Relaxed crystal structures

AgMgCl3 (R-3), relaxed in vdW-DF3-opt2:
{"group": "R-3", "cell": {"a": 6.561, "c": 17.635}, "sites": [["Ag", "6c", 0, 0, 0.1198], ["Mg", "6c", 0, 0, 0.3373], ["Cl", "18f", 0.0074, 0.3794, 0.9189]]}

MgSnO3 (R-3), relaxed in vdW-DF3-opt2:
{"group": "R-3", "cell": {"a": 5.296, "c": 14.134}, "sites": [["Mg", "6c", 0, 0, 0.3568], ["Sn", "6c", 0, 0, 0.1468], ["O", "18f", 0.3019, 0.0043, 0.2492]]}

MgTiO3 (R-3), relaxed in vdW-DF3-opt2:
{"group": "R-3", "cell": {"a": 5.065, "c": 13.903}, "sites": [["Mg", "6c", 0, 0, 0.355], ["Ti", "6c", 0, 0, 0.144], ["O", "18f", 0.3158, 0.0207, 0.2467]]}

ZnTiO3 (R-3), relaxed in vdW-DF3-opt2:
{"group": "R-3", "cell": {"a": 5.087, "c": 13.891}, "sites": [["Zn", "6c", 0, 0, 0.3614], ["Ti", "6c", 0, 0, 0.146], ["O", "18f", 0.3172, 0.021, 0.2457]]}

MgGaCl3 (R-3), relaxed in vdW-DF3-opt2:
{"group": "R-3", "cell": {"a": 6.518, "c": 20.687}, "sites": [["Ga", "6c", 0, 0, 0.1409], ["Mg", "6c", 0, 0, 0.335], ["Cl", "18f", 0.002, 0.3686, 0.9313]]}

MgInCl3 (R-3), relaxed in vdW-DF3-opt2:
{"group": "R-3", "cell": {"a": 6.516, "c": 22.302}, "sites": [["In", "6c", 0, 0, 0.1394], ["Mg", "6c", 0, 0, 0.3341], ["Cl", "18f", 0.0007, 0.3689, 0.9362]]}

CaGaCl3 (R-3), relaxed in vdW-DF3-opt2:
{"group": "R-3", "cell": {"a": 7.13, "c": 19.61}, "sites": [["Ga", "6c", 0, 0, 0.1408], ["Ca", "6c", 0, 0, 0.3411], ["Cl", "18f", 0.0144, 0.3828, 0.921]]}

LiGeCl3 (R-3), relaxed in r2SCAN:
{"group": "R-3", "cell": {"a": 6.279, "c": 21.625}, "sites": [["Ge", "6c", 0, 0, 0.1216], ["Li", "6c", 0, 0, 0.3333], ["Cl", "18f", -0.0002, 0.3285, 0.9316]]}

MgGaBr3 (R-3), relaxed in vdW-DF3-opt2:
{"group": "R-3", "cell": {"a": 6.951, "c": 21.082}, "sites": [["Ga", "6c", 0, 0, 0.1465], ["Mg", "6c", 0, 0, 0.335], ["Br", "18f", 0.002, 0.3677, 0.9276]]}

GaCl (Fm-3m), relaxed in vdW-DF3-opt2:
{"group": "Fm-3m", "cell": {"a": 6.01}, "sites": [["Ga", "4a", 0, 0, 0], ["Cl", "4b", 0.5, 0.5, 0.5]]}

NaSnCl3 (R-3), relaxed in r2SCAN:
{"group": "R-3", "cell": {"a": 6.835, "c": 21.805}, "sites": [["Sn", "6c", 0, 0, 0.1325], ["Na", "6c", 0, 0, 0.3365], ["Cl", "18f", 0.0056, 0.3256, 0.9274]]}

CdTiO3 (R-3), relaxed in vdW-DF3-opt2:
{"group": "R-3", "cell": {"a": 5.258, "c": 14.859}, "sites": [["Cd", "6c", 0, 0, 0.3638], ["Ti", "6c", 0, 0, 0.1494], ["O", "18f", 0.3218, 0.0448, 0.2409]]}

InSbO3 (R-3), relaxed in r2SCAN:
{"group": "R-3", "cell": {"a": 5.382, "c": 21.231}, "sites": [["Sb", "6c", 0, 0, 0.0989], ["In", "6c", 0, 0, 0.3333], ["O", "18f", -0.0002, 0.3255, 0.9446]]}

CaGaBr3 (R-3), relaxed in vdW-DF3-opt2:
{"group": "R-3", "cell": {"a": 7.45, "c": 20.595}, "sites": [["Ga", "6c", 0, 0, 0.1439], ["Ca", "6c", 0, 0, 0.3394], ["Br", "18f", 0.0112, 0.3752, 0.9196]]}
